Relaxed surfaces of CuCo2Te (P-3m1)

Miller indices refer to the conventional cell with roughly a = 4.0 Å, c = 9.8 Å. A slab's termination, or an adsorbate's site, needn't be the most stable one. Unless it was free, the lattice is the bulk crystal's, which may come from another functional.

A (0001) slab (8 Co, 4 Cu and 4 Te atoms, net moment 15.1 μB), relaxed in r2SCAN:
16
Lattice="4.0563 0 0 -2.0282 3.5129 0 0 0 29.9145" pbc="T T F"
Te 2.028 1.171 7.131
Co 0 2.342 8.266
Cu 0 0 9.01
Co 2.028 1.171 9.796
Co 0 2.342 10.607
Cu 0 0 11.395
Co 2.028 1.171 12.138
Te 0 2.342 13.281
Te 2.028 1.171 16.634
Co 0 2.342 17.776
Cu 0 0 18.519
Co 2.028 1.171 19.307
Co 0 2.342 20.118
Cu 0 0 20.904
Co 2.028 1.171 21.649
Te 0 2.342 22.783
